Relaxed point defects in Sn4B2O11 (P-1)

Each is one defect in a periodic cell, named by the atoms that it adds and removes. Nearby atoms may have rearranged, and its site needn't be the most stable one. Unless it was free, the lattice is the bulk crystal's, which may come from another functional.

One interstitial B atom (B17O88Sn32, charge +3), loosely relaxed in r2SCAN:
137
Lattice="6.7068 -6.4306 0.0366 -6.7174 -6.4423 -0.0945 0.583 -0.0802 -18.0472" pbc="T T T"
O 1.857 -6.615 -17.777
O -4.455 -6.525 -17.713
O 2.286 -9.72 -17.629
O 2.235 -3.312 -17.63
O 0.268 -8.048 -16.796
O 0.127 -11.322 -16.5
Sn -1.224 -9.779 -16.518
O -2.41 -8.111 -16.474
O -2.468 -4.87 -16.457
O 4.296 -8.106 -16.431
Sn 5.596 -6.514 -16.397
O 4.208 -4.965 -16.441
Sn -4.534 -4.929 -16.391
O 0.133 -4.924 -16.378
Sn -1.112 -3.287 -16.445
O 0.172 -1.688 -16.42
Sn -1.262 -6.455 -16.318
Sn 2.168 -4.874 -16.274
Sn 2.21 -1.685 -16.307
Sn 2.328 -8.197 -16.192
O -4.506 -6.523 -15.12
O 2.162 -6.528 -15.093
O 2.125 -9.787 -15.023
O 2.202 -3.277 -15.029
O -1.084 -9.71 -14.476
O -1.085 -6.539 -14.352
O 5.597 -6.513 -14.357
O -1.131 -3.306 -14.391
Sn -1.155 -11.356 -13.169
O -3.175 -8.133 -13.209
O 3.513 -8.123 -13.197
O -3.179 -4.915 -13.182
O 3.529 -4.906 -13.171
O 0.884 -11.34 -13.051
Sn -1.157 -8.152 -13.088
O 0.89 -8.12 -13.057
Sn -1.154 -4.899 -13.075
O 0.894 -4.902 -13.057
Sn -1.152 -1.693 -13.101
Sn -4.484 -6.524 -13.007
O 0.892 -1.681 -13.027
Sn 2.224 -9.741 -12.915
Sn 2.228 -6.509 -12.936
Sn 2.231 -3.286 -12.929
O -1.246 -9.773 -11.795
O -1.242 -6.531 -11.758
O 5.463 -6.521 -11.711
O -1.248 -3.294 -11.745
O 2.497 -9.781 -10.955
O -4.248 -6.593 -11.033
O 2.469 -6.581 -10.973
O 2.468 -3.379 -10.963
B -0.79 -9.646 -10.458
B -0.791 -6.397 -10.427
B 5.92 -6.393 -10.376
B -0.786 -3.165 -10.413
O 0.359 -12.13 -10.295
O 0.365 -8.94 -10.29
O 0.366 -5.691 -10.264
O 0.376 -2.469 -10.254
B -5.042 -6.123 -10.07
B 1.675 -9.336 -10.005
B 1.675 -6.109 -10.012
B 1.681 -2.895 -10.001
O -1.543 -10.119 -9.452
O -1.535 -6.882 -9.419
O 5.183 -6.879 -9.36
O -1.526 -3.651 -9.402
O 2.094 -9.29 -8.681
O -4.607 -6.069 -8.748
O 2.11 -6.068 -8.694
O 2.12 -2.845 -8.683
B -1.115 -10.057 -8.132
B -1.102 -6.841 -8.1
B -1.095 -3.615 -8.081
B 5.617 -6.829 -8.038
O 0.187 -10.475 -7.853
O 0.208 -7.257 -7.849
O 0.217 -4.023 -7.823
O 0.218 -0.816 -7.808
B 1.348 -9.785 -7.679
B -5.343 -6.552 -7.731
B 1.364 -6.548 -7.686
B 1.374 -3.313 -7.669
O -1.915 -9.566 -7.183
O -1.9 -6.378 -7.137
O 4.819 -6.365 -7.075
O -1.901 -3.171 -7.117
O -4.886 -6.421 -6.397
O 1.814 -6.416 -6.354
O 1.808 -9.661 -6.343
O 1.831 -3.177 -6.337
Sn -1.658 -9.668 -5.224
Sn -1.655 -6.436 -5.173
O -0.319 -11.272 -5.099
O -0.319 -8.053 -5.069
Sn 5.056 -6.435 -5.1
Sn -1.654 -3.214 -5.149
Sn 1.719 -11.25 -4.979
Sn 1.728 -8.048 -5.036
O -0.321 -4.834 -5.041
Sn 1.725 -4.794 -5.023
O -0.314 -1.613 -5.041
Sn 1.73 -1.588 -4.962
O -2.944 -8.045 -4.925
O 3.746 -8.041 -4.917
O -2.954 -4.828 -4.923
O 3.75 -4.823 -4.913
O -5.025 -6.43 -3.752
O 1.657 -6.443 -3.759
O 1.656 -9.613 -3.661
O 1.706 -3.21 -3.691
O -1.56 -9.707 -3.116
O -1.623 -3.193 -3.051
O -1.589 -6.449 -3.016
O 5.077 -6.431 -2.99
Sn -1.76 -8.126 -1.935
Sn -1.609 -11.287 -1.799
Sn 1.833 -6.362 -1.791
Sn -1.596 -4.8 -1.82
O 0.436 -11.23 -1.651
O -3.729 -8.029 -1.693
O 2.977 -8.024 -1.651
Sn 5.077 -8.038 -1.72
Sn -5.026 -6.432 -1.712
O -3.634 -4.886 -1.653
O 0.438 -4.835 -1.718
Sn 1.786 -9.686 -1.619
O 3.043 -4.781 -1.634
Sn 1.686 -3.2 -1.637
O 0.409 -1.598 -1.645
O 0.298 -7.96 -1.325
O -1.718 -9.65 -0.509
O -1.659 -3.241 -0.451
O 5.03 -6.441 -0.395
O -1.29 -6.53 -0.334
B -0.01 -7.246 -0.034

One interstitial B atom (B17O88Sn32, charge +2, atomic moments summing to 0.9 μB), loosely relaxed in r2SCAN:
137
Lattice="6.7068 -6.4306 0.0366 -6.7174 -6.4423 -0.0945 0.583 -0.0802 -18.0472" pbc="T T T"
O 1.856 -6.614 -17.772
O -4.456 -6.524 -17.708
O 2.283 -9.721 -17.622
O 2.233 -3.311 -17.628
O 0.262 -8.046 -16.797
O 0.128 -11.321 -16.489
Sn -1.225 -9.78 -16.524
O -2.417 -8.114 -16.462
O 4.298 -8.104 -16.422
Sn 5.6 -6.51 -16.401
O 4.205 -4.968 -16.435
Sn -4.537 -4.93 -16.384
O -2.476 -4.864 -16.444
O 0.131 -4.924 -16.369
Sn -1.113 -3.29 -16.445
O 0.17 -1.689 -16.41
Sn -1.269 -6.452 -16.32
Sn 2.164 -4.877 -16.275
Sn 2.208 -1.684 -16.305
Sn 2.326 -8.199 -16.189
O -4.508 -6.525 -15.104
O 2.157 -6.531 -15.075
O 2.119 -9.786 -15.006
O 2.198 -3.279 -15.018
O -1.088 -9.71 -14.465
O -1.132 -3.304 -14.381
O -1.086 -6.54 -14.344
O 5.597 -6.515 -14.349
Sn -1.154 -11.356 -13.172
O -3.179 -8.133 -13.193
O 3.514 -8.124 -13.18
O -3.177 -4.918 -13.168
O 3.532 -4.907 -13.157
Sn -1.158 -8.153 -13.087
Sn -1.155 -4.9 -13.076
Sn -1.151 -1.693 -13.101
O 0.88 -11.339 -13.031
O 0.89 -8.122 -13.036
Sn -4.488 -6.52 -13.006
O 0.889 -4.902 -13.038
O 0.892 -1.683 -13.01
Sn 2.224 -9.746 -12.913
Sn 2.227 -6.506 -12.938
Sn 2.229 -3.293 -12.931
O -1.252 -9.774 -11.787
O -1.247 -6.532 -11.75
O 5.462 -6.521 -11.705
O -1.251 -3.294 -11.737
O 2.492 -9.784 -10.952
O -4.253 -6.596 -11.029
O 2.464 -6.582 -10.972
O 2.464 -3.38 -10.96
B -0.794 -9.651 -10.457
B -0.795 -6.401 -10.425
B 5.917 -6.396 -10.375
B -0.788 -3.167 -10.411
O 0.355 -12.132 -10.286
O 0.36 -8.945 -10.282
O 0.361 -5.693 -10.256
O 0.372 -2.47 -10.246
B -5.044 -6.122 -10.068
B 1.672 -9.336 -10.004
B 1.672 -6.108 -10.012
B 1.68 -2.893 -10
O -1.547 -10.128 -9.451
O -1.538 -6.889 -9.417
O 5.182 -6.886 -9.36
O -1.527 -3.657 -9.401
O 2.094 -9.284 -8.682
O -4.605 -6.061 -8.748
O 2.112 -6.059 -8.696
O 2.122 -2.837 -8.684
B -1.115 -10.059 -8.133
B -1.099 -6.842 -8.1
B -1.092 -3.615 -8.081
B 5.619 -6.83 -8.039
O 0.189 -10.472 -7.861
O 0.212 -7.253 -7.858
O 0.222 -4.019 -7.83
O 0.221 -0.813 -7.816
B 1.35 -9.782 -7.68
B -5.341 -6.548 -7.731
B 1.368 -6.544 -7.687
B 1.377 -3.309 -7.67
O -1.912 -9.565 -7.186
O -1.895 -6.376 -7.138
O 4.822 -6.363 -7.079
O -1.897 -3.17 -7.119
O 1.811 -9.662 -6.35
O -4.884 -6.419 -6.402
O 1.819 -6.414 -6.361
O 1.835 -3.175 -6.343
Sn -1.658 -9.666 -5.225
Sn -1.654 -6.437 -5.172
O -0.319 -11.272 -5.118
O -0.317 -8.053 -5.088
Sn 5.059 -6.437 -5.102
O -0.318 -4.833 -5.06
Sn -1.652 -3.214 -5.149
O -0.311 -1.613 -5.057
Sn 1.718 -11.249 -4.978
Sn 1.728 -8.047 -5.038
Sn 1.726 -4.793 -5.023
Sn 1.73 -1.586 -4.962
O -2.946 -8.044 -4.94
O 3.747 -8.04 -4.932
O -2.955 -4.827 -4.938
O 3.751 -4.823 -4.928
O -5.025 -6.429 -3.758
O 1.658 -6.441 -3.767
O 1.657 -9.614 -3.672
O 1.706 -3.209 -3.7
O -1.553 -9.708 -3.132
O -1.62 -3.198 -3.062
O -1.582 -6.448 -3.035
O 5.079 -6.431 -3.005
Sn -1.756 -8.125 -1.939
Sn -1.606 -11.287 -1.803
Sn 1.839 -6.363 -1.791
Sn -1.591 -4.802 -1.817
O 0.438 -11.231 -1.662
O -3.727 -8.028 -1.702
O 2.987 -8.025 -1.663
Sn 5.079 -8.039 -1.726
Sn -5.027 -6.435 -1.707
O -3.633 -4.889 -1.659
O 0.444 -4.834 -1.727
O 0.408 -1.599 -1.656
Sn 1.789 -9.685 -1.613
O 3.048 -4.777 -1.648
Sn 1.688 -3.197 -1.636
O 0.304 -7.959 -1.326
O -1.716 -9.65 -0.517
O -1.656 -3.239 -0.453
O 5.03 -6.443 -0.4
O -1.288 -6.531 -0.34
B -0.009 -7.244 -0.034

One interstitial Sn atom (B16O88Sn33, charge +4), loosely relaxed in r2SCAN:
137
Lattice="6.7068 -6.4306 0.0366 -6.7174 -6.4423 -0.0945 0.583 -0.0802 -18.0472" pbc="T T T"
O 2.279 -9.74 -17.681
O -4.47 -6.537 -17.704
O 2.276 -6.487 -17.661
O 2.242 -3.268 -17.618
Sn -1.129 -9.728 -16.525
Sn -1.122 -6.528 -16.516
Sn 5.591 -6.502 -16.474
Sn -4.476 -4.923 -16.452
Sn -1.121 -3.309 -16.524
O 0.172 -11.338 -16.43
Sn -4.478 -8.127 -16.394
O -2.425 -8.127 -16.377
O 0.181 -8.13 -16.434
Sn 2.232 -8.12 -16.447
O -2.418 -4.914 -16.366
O 0.175 -4.912 -16.383
Sn 2.237 -4.889 -16.369
O 4.294 -8.121 -16.288
O 4.294 -4.9 -16.305
O 0.164 -1.693 -16.277
O 2.217 -9.714 -15.092
O -4.513 -6.492 -15.077
O 2.194 -6.548 -15.074
O 2.199 -3.319 -14.993
O -1.068 -9.74 -14.414
O -1.07 -6.562 -14.41
O 5.607 -6.471 -14.358
O -1.134 -3.362 -14.39
Sn -0.994 -1.697 -13.357
Sn -1.173 -11.339 -13.211
Sn -1.153 -8.158 -13.161
O -3.156 -8.132 -13.172
Sn -1.153 -4.98 -13.208
Sn 2.157 -9.768 -13.109
Sn 2.147 -6.497 -13.085
O 3.52 -4.996 -13.086
O -3.168 -4.856 -13.051
Sn -4.443 -6.529 -13.041
O 0.95 -1.699 -12.952
O 0.87 -11.351 -12.931
O 0.908 -8.133 -12.948
O 0.867 -4.88 -12.904
Sn 2.3 -3.31 -12.948
O 3.588 -8.124 -12.831
O -1.326 -9.806 -11.801
O -1.229 -6.525 -11.788
O 5.415 -6.616 -11.67
O -1.291 -3.026 -11.67
O -4.199 -6.574 -11.058
O 2.694 -3.503 -10.977
O 2.443 -9.586 -10.946
O 2.472 -6.722 -10.911
Sn 3.887 -8.193 -10.662
B -0.947 -9.751 -10.462
B -0.801 -6.419 -10.459
B 5.983 -6.433 -10.415
B -0.588 -3.116 -10.441
O 0.385 -12.222 -10.268
O 0.23 -9.052 -10.268
O 0.406 -5.752 -10.281
O 0.627 -2.645 -10.339
B -4.977 -6.191 -10.063
B 1.927 -3.061 -9.99
B 1.49 -9.351 -9.944
B 1.653 -6.163 -9.923
O -1.618 -10.3 -9.446
O 5.165 -7.044 -9.431
O -1.555 -6.854 -9.449
O -1.528 -3.322 -9.441
O -4.558 -6.126 -8.756
O 2.049 -9.229 -8.702
O 2.136 -6.143 -8.657
O 2.257 -3.021 -8.662
B -1.139 -10.135 -8.119
B -1.129 -6.825 -8.105
B -1.084 -3.487 -8.056
O 0.21 -10.498 -7.955
B 5.649 -6.929 -7.978
O 0.193 -3.985 -7.977
O 0.247 -0.884 -7.959
O 0.191 -7.261 -7.919
B -5.332 -6.578 -7.742
B 1.392 -3.357 -7.671
B 1.3 -9.749 -7.64
B 1.323 -6.567 -7.624
O -1.889 -9.61 -7.177
O -1.904 -6.346 -7.157
O 4.841 -6.397 -7.119
O -1.898 -3.06 -7.131
O 1.742 -9.606 -6.361
O -4.991 -6.414 -6.426
O 1.742 -6.399 -6.333
O 1.728 -3.184 -6.346
O -0.38 -11.243 -5.17
Sn -1.716 -9.619 -5.172
Sn -1.715 -6.403 -5.157
O -3.025 -8.017 -5.057
O -0.375 -8.018 -5.139
Sn 4.994 -6.393 -5.069
O -0.377 -4.79 -5.144
Sn -1.718 -3.184 -5.114
O -0.377 -1.575 -5.121
Sn 1.653 -11.236 -4.985
O 3.684 -7.999 -4.976
O -3.025 -4.791 -5.045
O 3.69 -4.792 -4.983
Sn 1.653 -8.003 -4.944
Sn 1.658 -4.781 -4.948
Sn 1.663 -1.576 -4.938
O -5.088 -6.413 -3.791
O 1.622 -9.63 -3.741
O 1.619 -6.392 -3.717
O 1.623 -3.183 -3.704
O -1.656 -9.632 -3.105
O -1.655 -6.416 -3.092
O -1.661 -3.201 -3.065
O 5.052 -6.403 -3.016
O -3.749 -8.031 -1.766
Sn -1.69 -8.031 -1.815
Sn 5.018 -8.024 -1.759
Sn -1.688 -4.822 -1.8
O 0.361 -11.248 -1.689
Sn 1.662 -9.638 -1.69
O 0.367 -8.026 -1.677
O 2.96 -8.024 -1.704
Sn -5.048 -6.426 -1.725
Sn 1.663 -6.408 -1.668
O -3.746 -4.818 -1.747
O 0.364 -4.8 -1.656
O 2.965 -4.8 -1.681
Sn 5.023 -4.801 -1.734
O 0.364 -1.588 -1.651
Sn 1.666 -3.192 -1.635
O -1.722 -9.644 -0.496
O -1.718 -6.428 -0.481
O -1.714 -3.204 -0.475
O 4.997 -6.427 -0.424

One interstitial Sn atom (B16O88Sn33, charge +2), loosely relaxed in r2SCAN:
137
Lattice="6.7068 -6.4306 0.0366 -6.7174 -6.4423 -0.0945 0.583 -0.0802 -18.0472" pbc="T T T"
O 2.261 -9.749 -17.678
O -4.446 -6.529 -17.703
O 2.268 -6.505 -17.667
O 2.271 -3.29 -17.625
Sn -1.122 -9.747 -16.498
Sn -1.119 -6.527 -16.483
Sn -1.114 -3.313 -16.465
O 0.177 -11.356 -16.421
Sn -4.475 -8.138 -16.395
O -2.418 -8.138 -16.41
O 0.178 -8.137 -16.437
Sn 2.232 -8.133 -16.41
O 4.293 -8.133 -16.363
Sn 5.596 -6.523 -16.416
Sn -4.473 -4.925 -16.41
O -2.416 -4.918 -16.394
O 0.184 -4.919 -16.396
Sn 2.24 -4.909 -16.35
O 0.184 -1.701 -16.373
O 4.297 -4.917 -16.325
O 2.219 -9.725 -15.082
O 2.211 -6.553 -15.079
O -4.507 -6.525 -15.092
O 2.203 -3.322 -15.013
O -1.097 -9.757 -14.415
O -1.103 -6.548 -14.396
O -1.12 -3.319 -14.373
O 5.589 -6.559 -14.322
Sn -1.156 -11.379 -13.208
O -3.177 -8.156 -13.188
Sn -1.161 -8.162 -13.157
Sn -1.142 -4.947 -13.157
Sn 2.202 -9.761 -13.056
Sn 2.199 -6.537 -13.06
O 3.533 -4.979 -13.088
O -3.173 -4.902 -13.107
Sn -1.094 -1.728 -13.129
O 0.887 -11.359 -13.043
O 0.885 -8.146 -13.011
Sn -4.46 -6.54 -13.033
O 0.895 -4.931 -12.986
Sn 2.262 -3.331 -12.95
O 3.554 -8.146 -12.919
O 0.921 -1.709 -12.949
O -1.379 -9.808 -11.801
O -1.24 -6.557 -11.769
O -1.177 -3.352 -11.723
O 5.564 -6.501 -11.644
O 2.253 -9.736 -10.995
O -4.148 -6.638 -11.042
O 2.338 -6.616 -10.984
O 2.503 -3.441 -10.956
B -1.051 -9.68 -10.459
B -0.87 -6.408 -10.437
B 6.121 -6.24 -10.393
B -0.651 -3.287 -10.431
O 0.557 -12.004 -10.323
O 0.099 -8.953 -10.233
O 0.282 -5.66 -10.215
O 0.442 -2.523 -10.203
B -4.871 -6.097 -10.074
B 1.344 -9.443 -10.048
B 1.557 -6.092 -10.007
B 1.766 -2.931 -9.976
Sn 3.665 -8.103 -9.854
O -1.729 -10.203 -9.427
O -1.604 -6.883 -9.42
O -1.436 -3.75 -9.405
O 5.376 -6.596 -9.306
O 1.903 -9.344 -8.756
O 2.098 -6.168 -8.727
O -4.454 -6.031 -8.75
O 2.207 -2.862 -8.661
B -1.248 -10.089 -8.11
B -1.155 -6.823 -8.096
B -0.985 -3.672 -8.064
B 5.809 -6.696 -7.962
O 0.076 -10.52 -7.895
O 0.167 -7.241 -7.889
O 0.322 -4.084 -7.861
O 0.367 -0.777 -7.847
B 1.205 -9.806 -7.655
B -5.186 -6.519 -7.725
B 1.309 -6.549 -7.655
B 1.454 -3.327 -7.64
O -1.79 -3.143 -7.153
O -1.966 -9.56 -7.139
O -1.905 -6.329 -7.128
O 4.927 -6.355 -7.047
O 1.733 -9.639 -6.398
O -4.813 -6.385 -6.396
O 1.792 -6.402 -6.371
O 1.836 -3.17 -6.315
O -0.328 -11.251 -5.124
Sn -1.675 -9.638 -5.146
O -0.33 -8.032 -5.138
Sn -1.673 -6.416 -5.136
O -0.32 -4.813 -5.111
Sn -1.646 -3.196 -5.126
O -0.31 -1.59 -5.088
Sn 1.713 -11.235 -4.969
O -2.966 -8.023 -4.991
Sn 1.7 -8.014 -4.981
O 3.733 -8.027 -5.011
Sn 5.054 -6.418 -5.041
O -2.963 -4.782 -5.006
Sn 1.713 -4.787 -4.949
O 3.742 -4.816 -4.944
Sn 1.728 -1.573 -4.927
O -5.043 -6.415 -3.771
O 1.673 -9.621 -3.744
O 1.676 -6.415 -3.731
O 1.674 -3.191 -3.694
O -1.623 -9.648 -3.083
O -1.617 -6.422 -3.073
O -1.62 -3.2 -3.058
O 5.08 -6.426 -2.994
O -3.719 -8.039 -1.759
Sn -1.663 -8.039 -1.79
O -3.719 -4.822 -1.757
Sn -1.66 -4.821 -1.778
O 0.39 -11.255 -1.706
Sn 1.688 -9.644 -1.676
O 0.392 -8.036 -1.696
O 2.99 -8.036 -1.699
Sn 5.049 -8.038 -1.71
Sn -5.02 -6.434 -1.701
Sn 1.691 -6.426 -1.664
O 0.397 -4.815 -1.679
O 2.994 -4.816 -1.687
Sn 5.051 -4.815 -1.702
Sn 1.696 -3.204 -1.625
O 0.396 -1.599 -1.649
O -1.696 -9.655 -0.481
O -1.694 -6.435 -0.469
O 5.023 -6.43 -0.397
O -1.686 -3.224 -0.45

One interstitial Sn atom (B16O88Sn33, charge +3, atomic moments summing to 0.9 μB), loosely relaxed in r2SCAN:
137
Lattice="6.7068 -6.4306 0.0366 -6.7174 -6.4423 -0.0945 0.583 -0.0802 -18.0472" pbc="T T T"
O 2.268 -9.757 -17.68
O -4.45 -6.542 -17.698
O 2.273 -6.503 -17.663
O 2.267 -3.29 -17.615
Sn -1.116 -9.751 -16.499
Sn -1.113 -6.536 -16.485
Sn -1.11 -3.322 -16.482
O 0.185 -11.361 -16.399
Sn -4.468 -8.144 -16.387
O -2.412 -8.144 -16.386
O 0.189 -8.144 -16.418
Sn 2.241 -8.139 -16.436
Sn 5.6 -6.526 -16.431
Sn -4.466 -4.935 -16.426
O -2.412 -4.928 -16.381
O 0.191 -4.927 -16.37
Sn 2.248 -4.911 -16.352
O 4.299 -8.14 -16.341
O 4.303 -4.921 -16.307
O 0.185 -1.709 -16.329
O 2.239 -9.726 -15.08
O 2.232 -6.576 -15.066
O -4.497 -6.522 -15.079
O 2.217 -3.336 -14.998
O -1.08 -9.77 -14.403
O -1.088 -6.561 -14.388
O -1.145 -3.343 -14.38
O 5.575 -6.56 -14.325
Sn -1.164 -11.393 -13.205
O -3.162 -8.165 -13.164
Sn -1.155 -8.175 -13.153
Sn -1.144 -4.962 -13.166
Sn -1.039 -1.743 -13.2
Sn 2.167 -9.796 -13.082
Sn 2.173 -6.537 -13.062
O 3.529 -5.014 -13.063
O -3.177 -4.897 -13.065
O 0.875 -11.387 -12.987
O 0.899 -8.163 -12.985
Sn -4.442 -6.556 -13.028
O 0.892 -4.93 -12.954
O 0.947 -1.725 -12.95
Sn 2.286 -3.343 -12.943
O 3.575 -8.173 -12.746
O -1.349 -9.838 -11.798
O -1.225 -6.558 -11.771
O 5.503 -6.582 -11.656
O -1.177 -3.316 -11.727
O 2.247 -9.696 -10.97
O -4.187 -6.614 -11.039
O 2.591 -3.49 -10.959
O 2.321 -6.688 -10.93
B -1.034 -9.74 -10.452
B -0.6 -3.238 -10.45
Sn 3.69 -8.212 -10.356
B -0.856 -6.391 -10.44
B 6.046 -6.386 -10.39
O 0.449 -12.134 -10.266
O 0.537 -2.565 -10.265
O 0.087 -8.961 -10.207
O 0.302 -5.635 -10.233
B -4.935 -6.141 -10.055
B 1.344 -9.364 -9.987
B 1.849 -2.98 -9.981
B 1.563 -6.076 -9.948
O -1.674 -10.315 -9.426
O 5.277 -6.9 -9.352
O -1.596 -6.834 -9.42
O -1.482 -3.531 -9.423
O 1.968 -9.178 -8.749
O 2.093 -6.072 -8.687
O -4.502 -6.04 -8.744
O 2.246 -2.907 -8.662
B -1.176 -10.123 -8.113
B -1.151 -6.786 -8.09
B -1.029 -3.546 -8.057
B 5.742 -6.834 -7.968
O 0.181 -10.463 -7.943
O 0.173 -7.197 -7.893
O 0.265 -3.992 -7.904
O 0.334 -0.826 -7.891
B 1.279 -9.72 -7.651
B -5.244 -6.527 -7.723
B 1.315 -6.508 -7.633
B 1.439 -3.309 -7.65
O -1.908 -9.596 -7.155
O 4.918 -6.354 -7.077
O -1.919 -6.316 -7.127
O -1.843 -3.076 -7.138
O 1.773 -9.597 -6.387
O -4.884 -6.383 -6.4
O 1.785 -6.381 -6.347
O 1.81 -3.161 -6.324
Sn -1.683 -9.615 -5.155
O -0.333 -11.228 -5.148
O -0.336 -8.012 -5.141
Sn -1.681 -6.395 -5.137
Sn 5.046 -6.39 -5.054
O -0.333 -4.788 -5.127
Sn -1.666 -3.175 -5.118
O -0.326 -1.571 -5.099
Sn 1.701 -11.223 -4.975
O -2.978 -8.007 -5.016
Sn 1.695 -7.992 -4.963
O 3.729 -7.995 -4.984
O -2.978 -4.769 -5.013
O 3.736 -4.794 -4.951
Sn 1.703 -4.771 -4.945
Sn 1.712 -1.563 -4.926
O -5.047 -6.403 -3.773
O 1.664 -9.612 -3.745
O 1.662 -6.393 -3.721
O 1.666 -3.178 -3.691
O -1.623 -9.636 -3.088
O -1.621 -6.414 -3.074
O -1.626 -3.193 -3.057
O 5.084 -6.411 -3
O -3.721 -8.035 -1.755
Sn -1.663 -8.033 -1.793
Sn -1.66 -4.816 -1.779
O 0.389 -11.25 -1.696
Sn 1.689 -9.643 -1.685
O 0.395 -8.03 -1.68
O 2.989 -8.028 -1.692
Sn 5.049 -8.028 -1.722
Sn -5.02 -6.428 -1.706
Sn 1.691 -6.414 -1.666
O -3.717 -4.818 -1.745
O 0.393 -4.808 -1.665
O 2.995 -4.807 -1.676
Sn 5.052 -4.806 -1.708
Sn 1.694 -3.201 -1.623
O 0.396 -1.593 -1.648
O -1.692 -9.65 -0.477
O -1.688 -6.433 -0.464
O -1.682 -3.215 -0.452
O 5.028 -6.427 -0.399

O in place of one B atom (B15O89Sn32, charge +1, atomic moments summing to 1.7 μB), relaxed in r2SCAN:
136
Lattice="6.7068 -6.4306 0.0366 -6.7174 -6.4423 -0.0945 0.583 -0.0802 -18.0472" pbc="T T T"
O 2.27 -9.726 -17.675
O -4.451 -6.529 -17.742
O 2.271 -6.513 -17.641
O 2.269 -3.321 -17.638
O 0.175 -11.354 -16.456
Sn -1.124 -9.744 -16.481
Sn -4.478 -4.915 -16.452
Sn -1.12 -3.311 -16.451
O -2.427 -8.137 -16.422
O 0.178 -8.137 -16.434
Sn 2.23 -8.131 -16.35
Sn -1.119 -6.532 -16.447
Sn 5.592 -6.525 -16.408
O -2.422 -4.922 -16.391
O 0.176 -4.918 -16.391
O 0.181 -1.706 -16.414
Sn 2.235 -1.708 -16.362
O 4.286 -8.134 -16.345
Sn 2.234 -4.914 -16.31
O 4.291 -4.916 -16.316
O -4.527 -6.532 -15.167
O 2.181 -9.769 -15.064
O 2.172 -6.537 -15.035
O 2.193 -3.282 -15.017
O -1.089 -9.731 -14.413
O -1.123 -6.559 -14.366
O -1.11 -3.325 -14.367
O 5.658 -6.539 -14.337
Sn -1.159 -11.365 -13.195
O 3.529 -8.146 -13.151
Sn -4.505 -6.538 -13.159
Sn -1.148 -8.162 -13.086
O -3.201 -8.105 -13.091
O -3.192 -4.968 -13.08
Sn -1.136 -4.941 -13.126
O 3.527 -4.921 -13.143
Sn -1.152 -1.719 -13.109
Sn 2.235 -9.741 -13.013
O 0.895 -8.142 -12.963
Sn 2.234 -6.527 -12.968
O 0.894 -4.915 -13.001
O 0.911 -11.38 -12.942
Sn 2.236 -3.318 -12.943
O 0.904 -1.671 -12.929
O -1.298 -9.802 -11.821
O 5.433 -6.55 -11.75
O -1.254 -6.527 -11.739
O -1.251 -3.333 -11.748
O 2.552 -9.733 -11.011
O 2.536 -6.568 -10.987
O 2.463 -3.386 -10.955
O -4.257 -6.806 -10.733
B -0.748 -10.063 -10.488
O 0.435 -9.171 -10.359
B -0.772 -6.373 -10.429
B 5.576 -6.172 -10.413
B -0.804 -3.208 -10.419
O -0.471 -11.448 -10.32
O 0.421 -5.737 -10.282
O 0.358 -2.533 -10.225
B 1.757 -9.43 -9.993
B 1.728 -6.136 -10.022
O -4.677 -5.848 -9.982
B 1.662 -2.936 -9.989
O -1.514 -9.548 -9.376
O 5.118 -6.934 -9.4
O -1.545 -6.754 -9.4
O -1.549 -3.706 -9.409
O 2.149 -9.357 -8.686
O 2.156 -6.099 -8.696
O 2.116 -2.874 -8.671
O -4.232 -6.038 -8.582
B -1.121 -9.825 -8.072
B -1.075 -6.793 -8.095
B 5.651 -6.775 -8.123
B -1.096 -3.648 -8.088
O 0.325 -0.603 -8.134
O 0.153 -10.359 -7.853
O 0.233 -7.275 -7.923
O 0.22 -4.072 -7.864
B -5.273 -6.511 -7.756
B 1.351 -9.746 -7.657
B 1.384 -6.561 -7.69
B 1.371 -3.362 -7.659
O -1.95 -9.506 -7.091
O -1.837 -6.352 -7.104
O 4.929 -6.388 -7.086
O -1.869 -3.166 -7.124
O 1.819 -9.632 -6.353
O -4.934 -6.426 -6.423
O 1.795 -6.421 -6.36
O 1.803 -3.211 -6.336
O -0.322 -11.257 -5.119
Sn -1.672 -9.656 -5.119
O -0.321 -8.055 -5.104
Sn -1.652 -6.439 -5.118
Sn 5.067 -6.431 -5.09
O -0.322 -4.831 -5.076
Sn -1.66 -3.223 -5.135
O -0.306 -1.617 -5.128
Sn 1.712 -11.24 -4.976
O -2.975 -8.031 -4.988
Sn 1.72 -8.022 -4.974
O 3.752 -8.029 -4.965
O -2.971 -4.831 -5
Sn 1.717 -4.821 -4.967
O 3.749 -4.833 -4.951
Sn 1.725 -1.61 -4.948
O -5.054 -6.439 -3.798
O 1.675 -9.636 -3.731
O 1.674 -6.427 -3.716
O 1.682 -3.218 -3.705
O -1.631 -9.653 -3.065
O -1.625 -6.44 -3.052
O -1.624 -3.218 -3.06
O 5.1 -6.435 -3.013
O -3.726 -8.053 -1.765
Sn -1.667 -8.048 -1.759
O -3.723 -4.834 -1.762
Sn -1.664 -4.83 -1.764
O 0.387 -11.263 -1.711
Sn 1.688 -9.652 -1.674
O 0.389 -8.044 -1.683
O 2.988 -8.042 -1.703
Sn 5.044 -8.046 -1.726
Sn -5.024 -6.444 -1.737
O 0.391 -4.828 -1.673
O 2.994 -4.831 -1.69
Sn 5.049 -4.833 -1.703
O 0.395 -1.615 -1.667
Sn 1.689 -6.435 -1.642
Sn 1.694 -3.224 -1.64
O -1.704 -9.672 -0.472
O -1.7 -6.438 -0.447
O 5.014 -6.444 -0.399
O -1.7 -3.226 -0.447
